Relaxed structures from a DFT study of these cases:
- an O dangling bond (backed by two Hf) with added H near the interface of amorphous HfO2 on monolayer WSe2
- an O dangling bond (backed by two Hf) near the interface of amorphous HfO2 on monolayer WSe2

They can include metastable forms and reference structures, such as a clean host or a free molecule. Learned potentials proposed many of the starting structures, and made any amorphous part.

A periodic cell (H7Hf50O104Se32W16, charge -1), relaxed in r2SCAN+rVV10:
209
Lattice="13.1978 0 0 0 11.4296 0 0 0 20.1295" pbc="T T T"
Se 8.68 0.647 1.541
Se 6.996 3.501 1.532
Se 10.343 3.498 1.544
Se 8.667 6.393 1.53
Se 2.037 0.638 1.613
Se 11.974 0.649 1.575
Se 5.338 0.67 1.597
Se 0.405 3.5 1.574
Se 3.672 3.476 1.596
Se 2.039 6.377 1.589
Se 5.312 6.371 1.552
Se 11.977 6.363 1.564
Se 0.405 9.228 1.576
Se 10.332 9.236 1.562
Se 3.669 9.269 1.603
Se 7.026 9.253 1.556
W 5.357 2.581 3.244
W 8.673 2.562 3.193
W 11.956 2.553 3.246
W 0.392 5.407 3.244
W 3.678 5.401 3.23
W 7.01 5.42 3.177
W 10.316 5.411 3.201
W 5.35 8.3 3.201
W 8.669 8.29 3.213
W 11.96 8.264 3.239
W 10.318 11.136 3.234
W 7.028 11.15 3.226
W 2.032 2.543 3.269
W 2.048 8.282 3.26
W 0.397 11.118 3.273
W 3.698 11.142 3.283
Se 5.356 6.375 4.824
Se 8.653 6.364 4.846
Se 5.393 0.685 4.925
Se 8.671 0.676 4.89
Se 11.943 0.657 4.926
Se 0.383 3.517 4.925
Se 3.684 3.51 4.909
Se 7.047 3.535 4.85
Se 10.293 3.522 4.883
Se 2.033 6.362 4.897
Se 11.936 6.358 4.907
Se 0.394 9.209 4.933
Se 3.72 9.217 4.922
Se 7.01 9.232 4.877
Se 10.306 9.226 4.903
Se 2.041 0.645 4.952
H 5.784 6.691 7.055
H 2.784 5.696 7.217
O 5.446 3.442 7.256
H 8.498 7.005 7.327
H 0.361 0.363 7.548
O 3.518 6.098 7.701
O 0.121 10.865 7.718
O 0.938 2.095 7.769
O 10.99 2.492 7.836
O 6.113 6.324 7.889
O 8.404 7.705 7.988
Hf 5.958 1.731 8.09
O 2.822 9.39 8.186
O 4.016 0.972 8.269
O 7.966 1.358 8.443
O 13.11 5.058 8.488
Hf 12.691 3.186 8.632
O 1.041 7.683 8.557
Hf 4.986 4.712 8.724
O 11.936 8.648 8.919
O 6.024 11.143 8.925
O 10.687 6.396 9.028
Hf 2.388 1.894 9.086
O 3.16 3.805 9.135
Hf 2.99 7.532 9.133
Hf 0.644 9.662 9.129
Hf 10.008 8.262 9.313
O 5.008 8.537 9.339
Hf 4.068 10.489 9.278
Hf 9.926 2.018 9.367
Hf 6.832 7.478 9.479
O 8.778 3.749 9.597
Hf 12.736 6.703 9.576
O 5.803 2.904 9.697
O 9.867 11.203 9.725
O 8.106 9.193 9.831
O 2.084 11.403 9.8
Hf 7.807 11.223 9.866
O 0.831 2.913 10.24
O 6.498 5.465 10.171
O 4.09 6.055 10.207
O 11.722 1.336 10.32
O 11.309 3.649 10.325
Hf 9.929 5.188 10.602
O 1.64 6.245 10.612
O 2.249 9.044 10.621
O 8.792 7.029 10.715
O 13.044 10.582 10.945
Hf 7.296 3.342 11.013
Hf 2.349 4.358 11.009
O 8.377 1.456 11.075
O 3.172 2.115 11.114
O 13.118 8.03 11.204
O 10.488 8.976 11.225
O 4.264 10.77 11.341
O 11.57 6.079 11.403
Hf 11.145 11.096 11.383
O 6.39 7.834 11.57
O 7.062 10.499 11.666
Hf 12.63 2.628 11.834
Hf 1.696 10.993 11.847
Hf 5.23 6.062 11.896
O 8.85 4.351 12.109
Hf 1.712 7.744 12.147
Hf 8.452 8.745 12.075
O 6.275 1.918 12.277
Hf 4.374 1.293 12.425
O 0.872 4.224 12.39
O 3.759 4.673 12.38
O 3.816 7.801 12.436
O 6.34 4.448 12.515
Hf 5.266 9.365 12.583
O 0.766 1.243 12.668
Hf 11.691 7.663 12.689
O 11.276 1.209 12.797
O 9.366 10.663 12.89
Hf 7.633 0.529 13.099
O 1.351 9.495 13.175
O 11.772 3.698 13.347
O 2.945 0.161 13.369
O 9.718 8.025 13.503
O 0.438 7.064 13.596
O 5.586 11.295 13.582
O 7.135 8.938 13.685
O 11.896 9.505 13.729
O 8.57 2.245 13.781
Hf 7.864 4.217 13.936
O 3.684 2.474 13.99
O 5.222 6.306 14.049
Hf 0.021 5.037 14.142
O 7.971 6.216 14.114
O 11.437 6.186 14.159
Hf 10.54 2.385 14.303
Hf 4.277 4.356 14.432
Hf 1.871 1.521 14.493
O 2.676 5.59 14.592
O 4.781 9.004 14.597
O 0.68 3.115 14.847
Hf 10.182 10.056 14.876
O 6.237 3.87 15.057
O 9.608 4.262 15.135
Hf 6.639 7.541 15.075
Hf 0.309 9.405 15.112
O 7.667 11.364 15.059
Hf 9.751 6.498 15.178
Hf 3.496 7.286 15.255
O 10.18 0.676 15.386
Hf 5.612 10.748 15.526
O 1.207 11.241 15.481
O 2.066 8.587 15.762
O 10.24 8.319 15.949
O 11.507 2.656 16.12
O 11.906 10.335 16.087
O 13.16 5.192 16.161
O 7.962 6.904 16.443
O 5.202 7.101 16.393
O 2.295 2.087 16.486
O 4.233 3.989 16.526
O 6.654 9.346 16.531
O 6.079 1.155 16.605
O 8.141 2.888 16.842
O 12.944 8.029 16.832
O 4.022 11.096 16.792
Hf 8.326 0.789 16.874
Hf 0.233 3.223 16.913
O 9.424 10.47 17.021
Hf 6.209 3.391 17.058
O 10.175 5.825 17.117
O 2.974 6.581 17.081
Hf 11.431 0.488 17.345
Hf 10.105 3.712 17.279
Hf 1.939 0.155 17.452
O 0.097 1.204 17.661
Hf 1.71 8.002 17.831
Hf 12.392 6.137 17.918
Hf 10.806 8.937 17.869
O 9.939 1.674 18
O 6.479 5.137 18.032
Hf 3.225 3.12 18.087
O 11.913 4.118 18.199
Hf 4.775 6.48 18.222
Hf 8.2 6.427 18.317
O 1.542 9.927 18.331
Hf 5.111 0.498 18.394
O 1.433 3.774 18.379
O 7.327 0.076 18.499
Hf 7.153 9.45 18.458
O 5.253 2.578 18.652
O 8.892 8.351 18.669
O 3.143 1.137 18.8
O 11.475 10.561 18.755
O 0.826 6.611 18.892
O 6.489 7.515 18.87
O 3.651 8.064 18.948
O 9.006 4.559 18.956
O 11.297 7.39 18.963
O 3.655 4.974 19.143
H 4.155 8.901 19.142
O 5.326 10.086 19.126
H 2.734 5.299 19.225
H 8.449 3.971 19.484

A periodic cell (H7Hf50O104Se32W16, charge +1), relaxed in r2SCAN+rVV10:
209
Lattice="13.1978 0 0 0 11.4296 0 0 0 20.1295" pbc="T T T"
Se 8.675 0.64 1.518
Se 7.004 3.49 1.517
Se 10.347 3.491 1.533
Se 11.979 6.344 1.543
Se 8.662 6.386 1.52
Se 7.034 9.24 1.54
Se 2.053 0.633 1.585
Se 11.977 0.625 1.555
Se 5.347 0.658 1.598
Se 0.408 3.491 1.556
Se 3.688 3.463 1.578
Se 2.062 6.373 1.559
Se 5.323 6.36 1.554
Se 0.406 9.222 1.554
Se 3.684 9.25 1.586
Se 10.334 9.225 1.55
W 2.026 2.538 3.248
W 8.682 2.548 3.183
W 11.965 2.519 3.227
W 5.373 2.589 3.237
W 0.436 5.42 3.217
W 3.675 5.368 3.22
W 7.019 5.396 3.174
W 10.3 5.418 3.186
W 11.968 8.23 3.216
W 2.03 8.271 3.241
W 5.37 8.307 3.19
W 8.678 8.276 3.205
W 7.038 11.126 3.216
W 10.3 11.14 3.216
W 0.43 11.118 3.255
W 3.696 11.114 3.266
Se 5.356 6.361 4.806
Se 8.654 6.356 4.847
Se 2.052 0.643 4.941
Se 11.951 0.636 4.909
Se 5.394 0.668 4.899
Se 8.672 0.667 4.885
Se 0.388 3.512 4.897
Se 3.696 3.492 4.905
Se 7.055 3.522 4.857
Se 10.305 3.514 4.863
Se 11.949 6.339 4.886
Se 2.049 6.36 4.896
Se 0.393 9.203 4.915
Se 3.719 9.199 4.908
Se 7.023 9.222 4.881
Se 10.319 9.217 4.88
H 5.65 6.798 7.104
O 5.45 3.451 7.235
H 2.669 5.585 7.442
H 8.509 6.928 7.395
H 0.359 0.365 7.555
O 0.923 2.112 7.748
O 3.464 6.082 7.684
O 0.133 10.854 7.667
O 10.985 2.499 7.822
O 6.05 6.372 7.872
O 8.4 7.68 7.991
Hf 5.942 1.75 8.123
O 3.998 0.984 8.248
O 2.832 9.39 8.16
O 7.952 1.367 8.43
O 13.109 5.076 8.452
Hf 12.68 3.208 8.634
O 1.03 7.7 8.55
Hf 4.97 4.732 8.717
O 11.925 8.659 8.914
O 6.008 11.157 8.925
O 10.682 6.403 9.025
Hf 2.371 1.904 9.08
O 3.147 3.815 9.114
Hf 2.979 7.547 9.143
Hf 0.625 9.672 9.126
Hf 9.999 8.267 9.325
O 4.991 8.543 9.346
Hf 4.051 10.5 9.272
Hf 9.921 2.028 9.366
Hf 6.819 7.491 9.485
O 8.774 3.761 9.591
Hf 12.73 6.71 9.574
O 5.781 2.931 9.701
O 9.86 11.212 9.723
O 8.096 9.199 9.815
O 2.066 11.409 9.781
Hf 7.802 11.228 9.861
O 6.489 5.483 10.143
O 0.822 2.926 10.233
O 4.068 6.04 10.206
O 11.704 1.351 10.33
O 11.311 3.668 10.312
Hf 9.925 5.199 10.606
O 1.625 6.254 10.604
O 2.24 9.051 10.603
O 8.79 7.039 10.726
O 13.037 10.597 10.938
Hf 7.296 3.355 11.011
Hf 2.346 4.368 11.008
O 8.37 1.467 11.065
O 3.163 2.12 11.101
O 13.107 8.044 11.201
O 10.48 8.984 11.232
O 4.239 10.782 11.336
O 11.566 6.091 11.403
Hf 11.136 11.105 11.388
O 6.381 7.841 11.566
O 7.058 10.506 11.658
Hf 12.625 2.64 11.839
Hf 1.694 11.01 11.842
Hf 5.219 6.068 11.893
O 8.855 4.343 12.108
Hf 1.698 7.758 12.145
Hf 8.444 8.756 12.08
O 6.271 1.937 12.277
Hf 4.367 1.31 12.425
O 0.868 4.238 12.391
O 3.755 4.673 12.384
O 3.804 7.805 12.417
O 6.351 4.472 12.503
Hf 5.25 9.373 12.568
O 0.764 1.259 12.668
Hf 11.684 7.672 12.692
O 11.277 1.211 12.809
O 9.359 10.671 12.894
Hf 7.627 0.538 13.093
O 1.345 9.511 13.173
O 2.939 0.175 13.371
O 11.774 3.699 13.363
O 9.71 8.045 13.522
O 0.433 7.082 13.603
O 5.578 11.305 13.564
O 7.119 8.947 13.68
O 11.888 9.517 13.739
O 8.575 2.245 13.792
Hf 7.865 4.217 13.934
O 3.674 2.484 13.995
O 5.208 6.312 14.041
O 7.974 6.216 14.114
Hf 0.024 5.046 14.151
O 11.434 6.192 14.159
Hf 10.543 2.379 14.314
Hf 4.262 4.368 14.436
Hf 1.864 1.529 14.494
O 2.661 5.604 14.6
O 4.759 9.013 14.582
O 0.687 3.131 14.864
Hf 10.169 10.042 14.881
O 6.23 3.876 15.052
Hf 6.63 7.54 15.054
Hf 0.301 9.417 15.111
O 7.653 11.368 15.053
O 9.609 4.264 15.152
Hf 9.752 6.499 15.18
Hf 3.481 7.301 15.257
O 10.168 0.668 15.418
Hf 5.599 10.755 15.503
O 1.193 11.248 15.491
O 2.046 8.597 15.783
O 10.253 8.311 15.961
O 11.513 2.648 16.139
O 11.888 10.324 16.114
O 13.152 5.2 16.182
O 7.958 6.928 16.435
O 5.194 7.106 16.382
O 2.292 2.084 16.501
O 4.227 3.999 16.535
O 6.633 9.346 16.506
O 6.073 1.163 16.597
O 4.021 11.089 16.798
Hf 8.326 0.792 16.861
O 8.14 2.896 16.86
Hf 0.234 3.229 16.926
O 12.934 8.033 16.878
Hf 6.203 3.385 17.046
O 9.365 10.432 17.043
O 10.165 5.836 17.142
O 2.969 6.597 17.094
Hf 10.105 3.711 17.285
Hf 11.437 0.498 17.352
Hf 1.942 0.151 17.458
O 0.099 1.205 17.685
Hf 1.704 8.011 17.849
Hf 12.391 6.142 17.938
Hf 10.817 8.936 17.875
O 9.938 1.673 18.012
O 6.481 5.133 18.035
Hf 3.228 3.113 18.085
O 11.909 4.124 18.223
Hf 4.782 6.481 18.207
Hf 8.201 6.421 18.292
Hf 5.119 0.49 18.378
O 1.438 3.768 18.406
Hf 7.194 9.454 18.399
O 1.557 9.933 18.375
O 7.324 0.085 18.494
O 5.255 2.57 18.658
O 8.903 8.333 18.698
O 3.147 1.13 18.815
O 11.448 10.571 18.776
O 0.826 6.617 18.933
O 6.495 7.524 18.86
O 8.998 4.553 18.98
O 11.31 7.401 19.012
O 3.664 8.056 18.983
H 4.188 8.893 19.135
O 3.658 4.978 19.157
H 2.732 5.299 19.184
O 5.366 10.087 19.152
H 8.376 3.948 19.404

A periodic cell (H7Hf50O104Se32W16, net moment 1 μB), relaxed in r2SCAN+rVV10:
209
Lattice="13.1978 0 0 0 11.4296 0 0 0 20.1295" pbc="T T T"
Se 8.676 0.642 1.53
Se 6.998 3.493 1.525
Se 10.345 3.493 1.54
Se 8.664 6.387 1.526
Se 2.043 0.634 1.599
Se 11.975 0.637 1.567
Se 5.341 0.662 1.6
Se 0.406 3.495 1.565
Se 3.678 3.468 1.588
Se 2.049 6.373 1.574
Se 5.316 6.363 1.554
Se 11.978 6.352 1.554
Se 0.405 9.223 1.568
Se 7.029 9.244 1.55
Se 10.332 9.229 1.558
Se 3.674 9.258 1.593
W 11.96 2.536 3.239
W 5.362 2.583 3.243
W 8.676 2.552 3.189
W 0.411 5.41 3.234
W 3.674 5.384 3.227
W 7.015 5.406 3.177
W 10.308 5.413 3.196
W 11.963 8.246 3.23
W 5.357 8.302 3.198
W 8.671 8.28 3.212
W 7.034 11.136 3.223
W 10.308 11.136 3.228
W 2.03 2.538 3.261
W 2.041 8.274 3.253
W 0.413 11.118 3.267
W 3.694 11.125 3.277
Se 5.354 6.366 4.816
Se 8.653 6.357 4.849
Se 11.946 0.646 4.921
Se 5.392 0.674 4.913
Se 8.67 0.67 4.891
Se 0.386 3.513 4.915
Se 3.687 3.5 4.911
Se 7.051 3.527 4.855
Se 10.297 3.516 4.875
Se 11.942 6.347 4.9
Se 2.04 6.36 4.9
Se 0.394 9.204 4.927
Se 3.719 9.206 4.919
Se 7.014 9.225 4.881
Se 10.312 9.22 4.894
Se 2.046 0.642 4.951
H 5.718 6.744 7.077
O 5.451 3.446 7.247
H 2.714 5.621 7.354
H 8.505 6.963 7.361
H 0.362 0.363 7.554
O 3.492 6.086 7.691
O 0.128 10.858 7.695
O 0.934 2.102 7.759
O 10.991 2.495 7.829
O 6.081 6.349 7.881
O 8.404 7.69 7.989
Hf 5.953 1.741 8.109
O 2.83 9.39 8.172
O 4.009 0.977 8.259
O 7.961 1.362 8.437
O 13.113 5.065 8.468
Hf 12.689 3.195 8.634
O 1.039 7.689 8.553
Hf 4.981 4.722 8.721
O 11.934 8.651 8.915
O 6.019 11.149 8.925
O 10.688 6.397 9.026
Hf 2.382 1.898 9.084
O 3.156 3.81 9.124
Hf 2.989 7.539 9.137
Hf 0.637 9.665 9.128
Hf 10.007 8.262 9.319
O 5.002 8.539 9.342
Hf 4.062 10.494 9.275
Hf 9.927 2.023 9.367
Hf 6.828 7.484 9.482
O 8.78 3.755 9.594
Hf 12.737 6.704 9.574
O 5.794 2.917 9.701
O 9.867 11.208 9.723
O 8.105 9.195 9.822
O 2.078 11.405 9.791
Hf 7.808 11.225 9.863
O 0.83 2.919 10.237
O 6.497 5.474 10.155
O 4.081 6.047 10.208
O 11.718 1.343 10.323
O 11.313 3.658 10.318
Hf 9.93 5.193 10.604
O 1.635 6.248 10.607
O 2.249 9.045 10.611
O 8.795 7.033 10.72
O 13.044 10.589 10.941
Hf 7.3 3.348 11.012
Hf 2.352 4.362 11.009
O 8.377 1.461 11.069
O 3.171 2.117 11.107
O 13.117 8.037 11.2
O 10.488 8.98 11.227
O 4.254 10.775 11.339
O 11.572 6.084 11.402
Hf 11.145 11.101 11.385
O 6.389 7.837 11.567
O 7.063 10.502 11.661
Hf 12.632 2.634 11.836
Hf 1.698 11.001 11.845
Hf 5.228 6.064 11.895
O 8.857 4.345 12.109
Hf 1.709 7.75 12.145
Hf 8.452 8.75 12.077
O 6.276 1.927 12.277
Hf 4.374 1.302 12.425
O 0.874 4.23 12.39
O 3.761 4.672 12.382
O 3.813 7.803 12.427
O 6.35 4.46 12.508
Hf 5.261 9.369 12.574
O 0.768 1.25 12.668
Hf 11.691 7.667 12.689
O 11.279 1.211 12.801
O 9.366 10.667 12.891
Hf 7.634 0.533 13.095
O 1.352 9.502 13.173
O 2.945 0.168 13.37
O 11.777 3.699 13.354
O 9.718 8.034 13.51
O 0.439 7.074 13.598
O 5.586 11.3 13.572
O 7.131 8.942 13.681
O 11.896 9.511 13.733
O 8.575 2.245 13.786
Hf 7.867 4.216 13.935
O 3.682 2.478 13.993
O 5.218 6.308 14.045
Hf 0.027 5.042 14.146
O 7.975 6.216 14.111
O 11.439 6.189 14.159
Hf 10.544 2.383 14.307
Hf 4.272 4.361 14.434
Hf 1.871 1.524 14.494
O 2.67 5.597 14.594
O 4.774 9.008 14.588
O 0.687 3.122 14.855
Hf 10.179 10.051 14.877
O 6.236 3.872 15.053
O 9.612 4.263 15.142
Hf 6.638 7.541 15.062
Hf 0.308 9.41 15.111
O 7.664 11.365 15.055
Hf 9.754 6.499 15.177
Hf 3.492 7.293 15.254
O 10.178 0.673 15.399
Hf 5.609 10.751 15.513
O 1.203 11.243 15.485
O 2.061 8.593 15.771
O 10.248 8.315 15.953
O 11.513 2.653 16.128
O 11.901 10.33 16.099
O 13.16 5.196 16.17
O 7.962 6.915 16.437
O 5.2 7.104 16.386
O 2.297 2.085 16.493
O 4.232 3.995 16.53
O 6.648 9.346 16.517
O 6.079 1.158 16.599
O 8.143 2.892 16.849
O 4.025 11.092 16.793
Hf 8.329 0.79 16.867
Hf 0.235 3.227 16.919
O 12.943 8.031 16.851
O 9.403 10.455 17.029
Hf 6.208 3.387 17.05
O 10.17 5.83 17.128
O 2.974 6.587 17.084
Hf 11.436 0.493 17.348
Hf 10.108 3.712 17.28
Hf 1.942 0.153 17.454
O 0.1 1.205 17.671
Hf 1.711 8.006 17.838
Hf 12.394 6.142 17.925
Hf 10.814 8.938 17.87
O 9.941 1.674 18.005
O 6.483 5.134 18.031
Hf 3.229 3.115 18.085
O 11.914 4.123 18.209
Hf 4.781 6.478 18.212
Hf 8.204 6.424 18.302
Hf 5.117 0.493 18.384
O 1.438 3.77 18.393
Hf 7.172 9.45 18.428
O 1.553 9.929 18.352
O 7.328 0.079 18.495
O 5.257 2.573 18.654
O 8.899 8.343 18.681
O 3.148 1.132 18.807
O 11.465 10.566 18.765
O 0.828 6.614 18.909
O 6.494 7.518 18.865
O 9.005 4.556 18.968
O 11.305 7.397 18.983
O 3.66 8.058 18.964
O 3.658 4.975 19.149
H 4.173 8.895 19.137
O 5.347 10.086 19.137
H 2.735 5.297 19.201
H 8.413 3.959 19.442

A periodic cell (H7Hf50O104Se32W16, charge -1), relaxed in HSE06+D3(BJ):
209
Lattice="13.1978 0 0 0 11.4296 0 0 0 20.1295" pbc="T T T"
Se 6.994 3.511 1.548
Se 8.664 6.399 1.547
Se 2.039 0.648 1.618
Se 5.337 0.681 1.611
Se 8.677 0.657 1.55
Se 11.974 0.658 1.581
Se 0.407 3.509 1.581
Se 3.675 3.491 1.608
Se 10.343 3.507 1.554
Se 2.041 6.385 1.599
Se 5.313 6.378 1.572
Se 11.974 6.374 1.57
Se 0.408 9.236 1.586
Se 10.329 9.244 1.575
Se 3.669 9.274 1.614
Se 7.022 9.259 1.573
W 5.356 2.591 3.241
W 8.672 2.57 3.19
W 11.957 2.561 3.238
W 0.392 5.417 3.236
W 3.679 5.411 3.231
W 7.009 5.428 3.182
W 10.315 5.42 3.197
W 5.347 8.308 3.203
W 8.667 8.296 3.211
W 11.96 8.273 3.232
W 10.316 11.146 3.227
W 7.027 11.159 3.222
W 2.035 2.553 3.261
W 2.049 8.289 3.257
W 0.398 11.128 3.264
W 3.696 11.149 3.277
Se 7.047 3.541 4.838
Se 5.357 6.386 4.815
Se 8.656 6.372 4.833
Se 2.04 0.655 4.928
Se 5.391 0.692 4.902
Se 8.671 0.685 4.87
Se 11.944 0.665 4.903
Se 0.385 3.526 4.901
Se 3.684 3.518 4.892
Se 10.294 3.529 4.863
Se 2.031 6.369 4.881
Se 11.937 6.367 4.885
Se 0.394 9.22 4.911
Se 3.717 9.227 4.905
Se 7.01 9.243 4.861
Se 10.307 9.236 4.881
H 5.815 6.658 7.052
H 2.814 5.726 7.165
O 5.436 3.446 7.261
H 8.495 7.01 7.34
H 0.359 0.35 7.553
O 3.524 6.102 7.693
O 0.126 10.855 7.717
O 0.943 2.103 7.774
O 10.988 2.49 7.84
O 6.13 6.31 7.894
O 8.401 7.704 7.999
Hf 5.957 1.74 8.09
O 2.813 9.398 8.192
O 4.014 0.979 8.274
O 7.964 1.354 8.438
O 13.094 5.057 8.486
Hf 12.687 3.188 8.626
O 1.039 7.677 8.569
Hf 4.982 4.715 8.733
O 11.929 8.632 8.928
O 6.023 11.161 8.921
O 10.677 6.39 9.031
Hf 2.387 1.897 9.09
Hf 2.999 7.541 9.115
Hf 0.643 9.651 9.127
O 3.156 3.818 9.162
Hf 9.998 8.25 9.329
O 5.018 8.566 9.304
Hf 4.072 10.496 9.273
Hf 9.915 2.018 9.362
Hf 6.817 7.483 9.484
O 8.774 3.742 9.608
Hf 12.729 6.698 9.575
O 5.807 2.909 9.693
O 9.856 11.2 9.73
O 8.103 9.19 9.836
O 2.09 11.406 9.815
Hf 7.803 11.224 9.863
O 0.815 2.897 10.238
O 6.506 5.452 10.188
O 4.151 6.133 10.175
O 11.697 1.329 10.331
O 11.303 3.643 10.32
Hf 9.926 5.184 10.599
O 1.672 6.221 10.62
O 2.247 9.034 10.624
O 8.802 7.038 10.73
O 13.031 10.573 10.938
Hf 7.286 3.347 11.023
Hf 2.324 4.32 11.035
O 8.365 1.454 11.066
O 3.168 2.132 11.115
O 13.124 8.008 11.206
O 10.488 8.974 11.243
O 4.287 10.767 11.329
O 11.561 6.079 11.396
Hf 11.132 11.093 11.384
O 6.387 7.844 11.563
O 7.08 10.498 11.673
Hf 12.611 2.598 11.832
Hf 5.236 6.07 11.897
Hf 1.672 10.967 11.851
O 8.828 4.369 12.103
Hf 1.721 7.72 12.139
Hf 8.463 8.762 12.089
O 6.27 1.911 12.275
Hf 4.37 1.28 12.412
O 0.849 4.183 12.398
O 3.762 4.695 12.357
O 6.326 4.442 12.539
O 3.821 7.805 12.459
Hf 5.276 9.368 12.588
O 0.754 1.221 12.664
Hf 11.7 7.651 12.694
O 11.278 1.188 12.805
O 9.371 10.66 12.905
Hf 7.63 0.532 13.102
O 1.359 9.463 13.177
O 2.934 0.164 13.345
O 11.734 3.674 13.327
O 0.441 6.993 13.554
O 9.727 8.073 13.56
O 5.574 11.291 13.573
O 7.141 8.941 13.678
O 8.579 2.251 13.763
O 11.941 9.463 13.753
Hf 7.882 4.224 13.939
O 3.682 2.474 13.97
O 5.257 6.316 14.045
Hf 13.166 5.003 14.121
O 11.411 6.18 14.147
O 7.989 6.217 14.157
Hf 10.533 2.359 14.315
Hf 4.318 4.348 14.407
Hf 1.866 1.526 14.479
O 2.746 5.578 14.598
O 4.815 9.006 14.601
O 0.641 3.085 14.841
Hf 10.245 10.006 14.883
O 6.264 3.858 15.063
O 9.614 4.249 15.146
Hf 6.65 7.565 15.083
Hf 0.355 9.391 15.134
O 7.612 11.413 15.064
Hf 9.754 6.499 15.214
Hf 3.535 7.284 15.239
O 10.178 0.642 15.377
Hf 5.598 10.771 15.53
O 1.234 11.25 15.479
O 2.149 8.621 15.746
O 10.335 8.287 16.006
O 11.487 2.629 16.139
O 13.134 5.167 16.129
O 11.945 10.338 16.084
O 5.222 7.099 16.392
O 2.288 2.094 16.472
O 4.256 3.972 16.513
O 7.982 7.003 16.466
O 6.076 1.166 16.64
O 6.617 9.38 16.557
O 13.084 7.968 16.745
O 4.029 11.124 16.806
Hf 8.313 0.77 16.885
O 8.144 2.866 16.851
Hf 0.216 3.221 16.91
O 9.4 10.442 16.979
Hf 6.214 3.374 17.055
O 10.095 5.8 17.145
O 2.997 6.584 17.069
Hf 11.435 0.479 17.327
Hf 10.096 3.695 17.306
Hf 1.939 0.17 17.445
O 0.092 1.205 17.657
Hf 1.743 8.008 17.811
Hf 12.426 6.177 17.87
O 9.93 1.645 17.997
O 6.495 5.141 18.002
Hf 10.657 8.965 17.951
Hf 3.221 3.128 18.066
O 11.912 4.148 18.174
Hf 4.768 6.465 18.212
Hf 8.18 6.409 18.316
O 1.551 9.931 18.301
Hf 5.103 0.514 18.412
O 1.433 3.781 18.355
O 7.315 0.049 18.51
Hf 7.07 9.434 18.495
O 5.244 2.588 18.656
O 3.137 1.159 18.795
O 8.831 8.363 18.755
O 11.426 10.576 18.758
O 0.828 6.63 18.874
O 11.303 7.398 18.91
O 6.461 7.489 18.89
O 8.981 4.544 18.984
O 3.662 8.044 18.963
O 3.653 4.965 19.143
H 2.738 5.288 19.231
H 4.152 8.879 19.166
O 5.286 10.1 19.163
H 8.432 3.97 19.525
